Relaxed structures: Fd-3m Ge(100) on Pn-3m SiC2N4(100)

5 cells of Ge(100) on 2 of SiC2N4(100), with [031] along [011]; the film is strained by +5.0% and +5.0% in the plane and −4.4% along its normal. The learned potential PET-MAD placed the film on the substrate, for up to three pairs of terminations. DFT then relaxed up to 6 Å on each side of the interface, with the rest of the substrate held and the rest of the film rigid, and the same atoms of each slab alone.

The interface (C24Ge80H10N48Si12), relaxed in r2SCAN+rVV10:
174
Lattice="6.6394 6.6394 0 -6.6394 6.6394 0 0 0 56" pbc="T T F"
N -0.389 6.994 7.439
N 6.25 6.994 7.439
C -0.678 1.147 8.25
C -0.678 7.787 8.25
N -0.917 2.094 9.119
N -0.917 8.734 9.119
Si -2.165 2.384 10.07
Si -2.165 9.023 10.07
N -3.488 8.054 10.3
N 3.151 8.054 10.3
N -2.275 3.817 10.928
C -4.541 7.904 10.893
C 2.099 7.904 10.893
N -2.275 10.457 10.928
C -1.532 4.778 11.073
C -1.532 11.418 11.073
N -0.893 5.762 11.258
N 5.747 5.762 11.258
N 1.057 1.089 11.448
N 1.057 7.728 11.448
Si -6.585 6.684 12.329
Si 0.055 6.684 12.329
N -0.966 0.966 13.258
N -5.673 5.674 13.258
N 0.966 5.673 13.258
N -0.966 7.605 13.258
C -1.66 1.66 13.952
C -4.98 4.98 13.952
C 1.66 4.98 13.952
C -1.66 8.299 13.952
N -2.354 2.354 14.646
N -4.286 4.286 14.646
N 2.354 4.286 14.646
N -2.354 8.993 14.646
Si -3.32 3.32 15.612
Si 3.32 3.32 15.612
N 2.354 2.354 16.578
N -2.354 4.286 16.578
N 4.286 4.286 16.578
N 2.354 8.993 16.578
C 1.66 1.66 17.272
C -1.66 4.98 17.272
C 4.98 4.98 17.272
C 1.66 8.299 17.272
N 0.966 0.966 17.966
N -0.966 5.674 17.966
N 5.673 5.673 17.966
N 0.966 7.605 17.966
Si 0 0 18.932
Si 0 6.639 18.932
N -0.966 0.966 19.898
N -5.673 5.674 19.898
N 0.966 5.673 19.898
N -0.966 7.605 19.898
C -1.66 1.66 20.592
C -4.98 4.98 20.592
C 1.66 4.98 20.592
C -1.66 8.299 20.592
N -2.354 2.354 21.286
N -4.286 4.286 21.286
N 2.354 4.286 21.286
N -2.354 8.993 21.286
Si 3.168 9.808 22.234
Si -3.186 10.09 22.233
N 2.056 8.711 22.85
N -2.076 11.174 22.89
C 1.238 8.067 23.445
N -4.024 9.227 23.421
N -2.69 3.949 23.503
C 5.139 5.409 23.478
C 1.611 2.231 23.976
N 5.753 6.313 23.997
N 0.372 7.415 23.994
C -1.826 4.559 24.079
N 0.607 1.9 24.577
N -1.015 5.16 24.737
N 1.756 5.162 24.866
Si 0.347 6.098 25.082
Si -0.145 0.531 25.251
C 2.818 4.931 25.415
N 3.899 4.652 25.893
N -5.432 6.174 25.87
N 1.386 10.368 25.926
C 1.269 11.563 25.904
Ge -3.936 7.668 26.942
Ge 5.272 7.649 27.314
Ge 0.284 6.799 27.356
Ge 1.14 9.269 27.513
Ge 4.29 5.302 27.627
Ge -2.016 6.694 28.442
Ge 3.456 9.099 28.501
Ge 0.797 1.201 28.611
Ge 2.023 5.468 28.687
Ge -0.601 10.566 28.773
Ge -2.504 4.596 29.804
Ge 1.339 3.317 29.903
Ge -1.387 8.576 30.027
Ge 2.757 7.316 30.125
Ge 0.187 12.553 30.076
Ge -0.604 3.959 31.309
Ge -4.46 5.232 31.334
Ge -3.331 9.299 31.35
Ge 4.777 6.597 31.388
Ge 0.689 7.965 31.369
Ge -1.248 1.963 32.712
Ge 4.064 4.618 32.712
Ge 0.08 5.946 32.712
Ge -3.904 7.274 32.712
Ge 1.408 9.93 32.712
Ge 0.744 1.299 34.063
Ge 2.072 5.282 34.063
Ge -1.912 6.61 34.063
Ge 3.4 9.266 34.063
Ge -0.584 10.594 34.063
Ge 1.408 3.29 35.415
Ge -2.576 4.618 35.415
Ge 2.736 7.274 35.415
Ge -1.248 8.602 35.415
Ge 0.08 12.586 35.415
Ge -0.584 3.954 36.767
Ge -4.568 5.282 36.767
Ge 4.728 6.61 36.767
Ge 0.744 7.938 36.767
Ge -3.24 9.266 36.767
Ge -1.248 1.963 38.119
Ge 4.064 4.618 38.119
Ge 0.08 5.946 38.119
Ge -3.904 7.274 38.119
Ge 1.408 9.93 38.119
Ge 0.744 1.299 39.471
Ge 2.072 5.282 39.471
Ge -1.912 6.61 39.471
Ge 3.4 9.266 39.471
Ge -0.584 10.594 39.471
Ge 1.408 3.29 40.823
Ge -2.576 4.618 40.823
Ge 2.736 7.274 40.823
Ge -1.248 8.602 40.823
Ge 0.08 12.586 40.823
Ge -0.584 3.954 42.175
Ge -4.568 5.282 42.175
Ge 4.728 6.61 42.175
Ge 0.744 7.938 42.175
Ge -3.24 9.266 42.175
Ge -1.244 1.962 43.532
Ge 4.067 4.618 43.532
Ge 0.084 5.946 43.532
Ge -3.9 7.274 43.532
Ge 1.411 9.929 43.532
Ge 0.749 1.3 44.896
Ge 2.076 5.284 44.896
Ge -1.907 6.611 44.896
Ge 3.404 9.267 44.896
Ge -0.579 10.595 44.896
Ge 1.411 3.292 46.245
Ge -2.572 4.62 46.245
Ge 2.739 7.276 46.245
Ge -1.244 8.604 46.245
Ge 0.084 12.587 46.245
Ge -0.576 3.964 47.561
Ge -4.56 5.291 47.561
Ge 4.735 6.619 47.561
Ge 0.752 7.947 47.561
Ge -3.232 9.275 47.561
H -0.951 2.82 48.497
H 3.788 3.791 48.48
H -0.195 5.119 48.48
H 4.36 5.475 48.497
H -4.179 6.447 48.48
H 0.377 6.803 48.497
H 5.116 7.775 48.48
H -3.607 8.131 48.497
H 1.133 9.103 48.48
H 1.705 10.787 48.497

The strained slab of Fd-3m Ge(100) alone (Ge80H10), relaxed in r2SCAN+rVV10:
90
Lattice="6.6394 6.6394 0 -6.6394 6.6394 0 0 0 34.56" pbc="T T F"
Ge 4.328 5.285 6.598
Ge 1.117 9.276 6.606
Ge -3.588 8.232 6.944
Ge 5.034 7.603 7.322
Ge 0.426 6.993 7.381
Ge 0.804 1.169 7.985
Ge 2.236 5.359 8.048
Ge -1.98 6.65 7.993
Ge 3.232 9.206 8.033
Ge -0.592 10.606 7.994
Ge 1.41 3.31 9.335
Ge -2.562 4.586 9.347
Ge -1.335 8.709 9.461
Ge 0.171 12.495 9.456
Ge 2.756 7.275 9.587
Ge -0.584 3.952 10.754
Ge -4.491 5.268 10.819
Ge 4.804 6.574 10.832
Ge 0.698 7.976 10.828
Ge -3.307 9.293 10.829
Ge -1.243 1.967 12.178
Ge 4.068 4.622 12.178
Ge 0.085 5.95 12.178
Ge -3.899 7.278 12.178
Ge 1.412 9.934 12.178
Ge 0.748 1.303 13.53
Ge 2.076 5.286 13.53
Ge -1.907 6.614 13.53
Ge 3.404 9.27 13.53
Ge -0.579 10.598 13.53
Ge 1.412 3.294 14.882
Ge -2.571 4.622 14.882
Ge 2.74 7.278 14.882
Ge -1.243 8.606 14.882
Ge 0.085 12.59 14.882
Ge -0.579 3.958 16.234
Ge -4.563 5.286 16.234
Ge 4.732 6.614 16.234
Ge 0.748 7.942 16.234
Ge -3.235 9.27 16.234
Ge -1.243 1.967 17.585
Ge 4.068 4.622 17.585
Ge 0.085 5.95 17.585
Ge -3.899 7.278 17.585
Ge 1.412 9.934 17.585
Ge 0.748 1.303 18.937
Ge 2.076 5.286 18.937
Ge -1.907 6.614 18.937
Ge 3.404 9.27 18.937
Ge -0.579 10.598 18.937
Ge 1.412 3.294 20.289
Ge -2.571 4.622 20.289
Ge 2.74 7.278 20.289
Ge -1.243 8.606 20.289
Ge 0.085 12.59 20.289
Ge -0.579 3.958 21.641
Ge -4.563 5.286 21.641
Ge 4.732 6.614 21.641
Ge 0.748 7.942 21.641
Ge -3.235 9.27 21.641
Ge -1.24 1.966 22.999
Ge 4.072 4.622 22.999
Ge 0.088 5.95 22.999
Ge -3.895 7.278 22.999
Ge 1.416 9.933 22.999
Ge 0.753 1.304 24.362
Ge 2.081 5.287 24.362
Ge -1.902 6.615 24.362
Ge 3.409 9.271 24.362
Ge -0.575 10.599 24.362
Ge 1.416 3.296 25.711
Ge -2.568 4.624 25.711
Ge 2.744 7.28 25.711
Ge -1.24 8.607 25.711
Ge 0.088 12.591 25.711
Ge -0.572 3.968 27.027
Ge -4.555 5.295 27.027
Ge 4.74 6.623 27.027
Ge 0.756 7.951 27.027
Ge -3.227 9.279 27.027
H 3.793 3.795 27.947
H -0.191 5.123 27.947
H -4.175 6.451 27.947
H 5.121 7.779 27.947
H 1.137 9.107 27.947
H -0.947 2.824 27.964
H 4.365 5.479 27.964
H 0.381 6.807 27.964
H -3.602 8.135 27.964
H 1.709 10.791 27.964
